Relaxed point defects in InScO3 (R3c)

Each is one defect in a periodic cell, named by the atoms that it adds and removes. Nearby atoms may have rearranged, and its site needn't be the most stable one. Unless it was free, the lattice is the bulk crystal's, which may come from another functional.

One interstitial H atom (HIn12O36Sc12, charge +1), loosely relaxed in r2SCAN:
61
Lattice="-2.7058 7.8109 -4.8205 -5.4116 6.2487 4.8205 5.4116 6.2487 4.8205" pbc="T T T"
O -1.999 6.132 -3.599
O -1.611 9.292 -3.621
Sc -2.719 7.831 -2.669
In 0.001 9.364 -2.034
O -3.69 12.313 -1.323
O -0.743 4.569 -1.21
O -1.101 7.752 -1.195
O -3.451 9.262 -1.167
O -0.851 11.122 -1.18
Sc -0.007 6.26 -0.291
Sc -2.599 10.843 -0.145
In 0.03 3.128 0.358
In -2.72 7.786 0.4
In -5.467 12.47 0.429
In 0.015 12.524 0.404
O 0.875 4.892 1.206
O -1.626 6.169 1.229
O -4.674 7.671 1.231
O 0.74 7.711 1.196
O -4.311 10.886 1.209
O 1.084 10.876 1.214
O -1.946 12.361 1.226
O -4.527 14.214 1.163
O 0.858 14.292 1.228
O -1.6 15.588 1.235
O -1.868 3.065 1.342
O -1.843 9.53 1.266
Sc 2.709 4.682 2.144
Sc -2.862 4.752 2.078
Sc -5.416 9.384 2.121
Sc -2.699 14.068 2.134
Sc 0.017 9.394 2.155
H -0.986 3.849 2.743
In 0.041 6.298 2.746
In 2.704 10.95 2.803
In -0.005 15.634 2.844
In -2.721 10.947 2.86
O -3.45 6.093 3.618
O 1.953 6.139 3.639
O -0.855 7.983 3.629
O 4.525 8.04 3.637
O -3.797 9.291 3.61
O -0.763 10.8 3.632
O -3.582 12.715 3.62
O 1.825 12.697 3.64
O -1.102 14.003 3.626
O -3.459 15.499 3.603
O -0.861 17.417 3.63
O -3.802 18.699 3.63
O 1.623 9.326 3.654
Sc -2.704 7.797 4.536
Sc -0.029 12.506 4.54
Sc -2.727 17.187 4.539
Sc 2.698 7.822 4.573
In -0.031 9.355 5.207
In -2.713 14.076 5.213
O -1.978 9.231 6.027
O 0.783 11.135 6.023
O -1.641 12.443 6.038
O -1.838 15.838 6.02
In -0.044 12.534 7.642

One interstitial H atom (HIn12O36Sc12, charge -1), loosely relaxed in r2SCAN:
61
Lattice="-2.7058 7.8109 -4.8205 -5.4116 6.2487 4.8205 5.4116 6.2487 4.8205" pbc="T T T"
O -1.556 9.097 -3.71
Sc -2.718 7.766 -2.695
O -0.76 4.513 -1.171
O -1.107 7.724 -1.223
O -3.535 9.12 -1.172
O -0.751 11.096 -1.169
O -3.856 12.503 -1.179
Sc -2.715 10.911 -0.492
Sc 0.004 6.226 -0.317
In -2.722 7.782 0.382
In -5.419 12.487 0.379
In -0.004 12.479 0.376
In -0.01 3.104 0.542
O 0.975 5.023 1.118
O -1.855 9.558 1.144
O -1.975 12.336 1.14
O -1.62 6.151 1.181
O -4.674 7.658 1.224
O 0.722 7.715 1.152
O -4.343 10.828 1.162
O 1.1 10.862 1.207
O -7.363 12.317 1.218
O -4.518 14.235 1.176
O 0.854 14.241 1.189
O -1.662 15.505 1.162
Sc -2.739 4.674 2.117
Sc 2.715 4.671 2.12
Sc -0.028 9.376 2.083
Sc -2.707 14.013 2.089
Sc -5.416 9.359 2.158
H -0.003 3.102 2.316
In -2.729 10.907 2.711
In 0.001 6.244 2.751
In 2.707 10.887 2.801
In -5.41 15.579 2.751
In -0.033 15.606 2.757
O -3.477 6.101 3.579
O 1.946 6.093 3.596
O -0.884 8 3.565
O -3.813 9.307 3.635
O 1.575 9.268 3.568
O -0.781 10.8 3.589
O 1.833 12.626 3.624
O -3.582 12.677 3.557
O -1.099 13.96 3.592
O -3.45 15.474 3.593
O -0.883 17.357 3.609
O -3.772 18.68 3.621
O 4.55 8.006 3.656
Sc -2.726 7.784 4.499
Sc 2.686 7.802 4.509
Sc -0.013 12.475 4.533
Sc -2.714 17.159 4.534
In -0.018 9.344 5.17
In -2.724 14.033 5.174
O 3.248 9.244 5.94
O -1.973 9.221 6.001
O 0.824 11.107 6.013
O -1.618 12.432 6.024
O -1.844 15.777 6.026
In -0.017 12.502 7.621

One interstitial H atom (HIn26O78Sc26, atomic moments summing to 0.7 μB), loosely relaxed in r2SCAN:
131
Lattice="10.8231 -3.1244 4.8205 8.1174 1.5622 -9.641 2.7058 7.8109 9.641" pbc="T T T"
Sc 8.119 1.562 -7.528
O 12.664 0.194 -6.04
O 9.735 1.493 -6.039
Sc 10.825 0 -5.117
Sc 16.233 0 -5.115
In 8.116 1.566 -4.449
In 13.531 1.561 -4.45
O 17.102 -1.364 -3.627
O 9.207 -0.064 -3.628
O 14.619 -0.067 -3.623
O 6.162 1.429 -3.621
O 11.577 1.431 -3.628
O 8.995 3.318 -3.633
O 11.914 4.622 -3.626
Sc 5.41 3.118 -2.702
Sc 10.828 3.124 -2.707
In 5.412 -0.005 -2.037
In 10.821 0.003 -2.037
In 16.239 0.002 -2.033
In 8.119 4.679 -2.048
In 13.529 4.684 -2.035
O 15.147 -1.626 -1.215
O 7.368 -0.128 -1.216
O 12.777 -0.129 -1.215
O 18.195 -0.133 -1.225
O 4.548 1.75 -1.213
O 9.954 1.759 -1.218
O 15.365 1.759 -1.222
O 7.025 3.058 -1.213
O 12.436 3.056 -1.224
O 10.072 4.556 -1.218
O 15.486 4.559 -1.222
O 12.663 6.443 -1.215
O 9.741 7.748 -1.214
Sc 2.706 1.562 -0.295
Sc 8.118 1.561 -0.294
Sc 13.525 1.567 -0.3
Sc 18.939 1.556 -0.303
Sc 10.822 6.245 -0.295
In 13.532 -1.56 0.375
In 5.411 3.116 0.384
In 10.828 3.124 0.371
In 16.234 3.125 0.355
O 11.578 -1.691 1.195
O 3.572 0.195 1.194
O 8.982 0.193 1.194
O 14.395 0.2 1.193
O 1.09 1.496 1.193
O 6.504 1.493 1.196
O 11.903 1.486 1.189
O 17.336 1.453 1.164
O 3.455 2.992 1.199
O 8.87 2.995 1.194
O 14.239 3.007 1.167
O 19.687 2.993 1.194
O 6.274 4.879 1.203
O 11.687 4.884 1.196
O 17.135 4.912 1.164
O 9.208 6.181 1.198
O 14.623 6.18 1.191
O 11.575 7.68 1.194
Sc 5.41 0 2.116
Sc 10.82 -0.004 2.116
Sc 8.12 4.684 2.118
Sc 13.524 4.692 2.115
Sc 18.95 4.691 2.119
H 16.263 3.115 2.412
In 2.706 1.56 2.784
In 8.119 1.561 2.783
In 13.522 1.563 2.773
In 5.412 6.248 2.798
In 10.819 6.249 2.783
In 16.241 6.249 2.771
O 9.954 -1.368 3.606
O 7.029 -0.068 3.603
O 12.44 -0.068 3.602
O 4.662 1.434 3.605
O 10.073 1.433 3.605
O 15.464 1.412 3.631
O 1.841 3.319 3.605
O 7.252 3.319 3.605
O 12.665 3.321 3.605
O 18.101 3.312 3.628
O 4.32 4.619 3.607
O 9.736 4.617 3.606
O 15.138 4.643 3.626
O 7.37 6.119 3.607
O 12.772 6.122 3.606
O 18.19 6.116 3.608
O 9.956 8.007 3.604
Sc 5.411 3.125 4.526
Sc 10.824 3.123 4.528
Sc 16.233 3.124 4.547
Sc 8.118 7.812 4.528
In 10.824 -0.001 5.191
In 2.706 4.686 5.196
In 8.119 4.685 5.194
In 13.523 4.691 5.2
In 18.948 4.689 5.2
O 8.869 -0.13 6.014
O 6.278 1.758 6.013
O 11.688 1.757 6.017
O 9.208 3.057 6.015
O 14.617 3.063 6.024
O 6.164 4.558 6.017
O 11.571 4.557 6.016
O 16.99 4.554 6.024
O 3.573 6.444 6.016
O 8.984 6.444 6.013
O 14.395 6.447 6.018
O 6.501 7.745 6.015
Sc 8.117 1.562 6.934
Sc 13.528 1.561 6.938
Sc 5.412 6.25 6.938
Sc 16.234 6.249 6.939
Sc 10.824 6.251 6.934
In 10.822 3.127 7.608
O 9.735 1.492 8.419
O 12.777 2.995 8.429
O 9.958 4.889 8.415
O 15.369 4.883 8.428
O 7.028 6.179 8.424
O 12.44 6.183 8.424
O 4.663 7.682 8.426
Sc 8.124 4.686 9.338
Sc 13.529 4.688 9.348
In 5.412 6.248 10.013
In 10.822 6.244 10.013
O 11.919 4.622 10.84
O 8.865 6.129 10.829
In 13.535 4.691 12.425
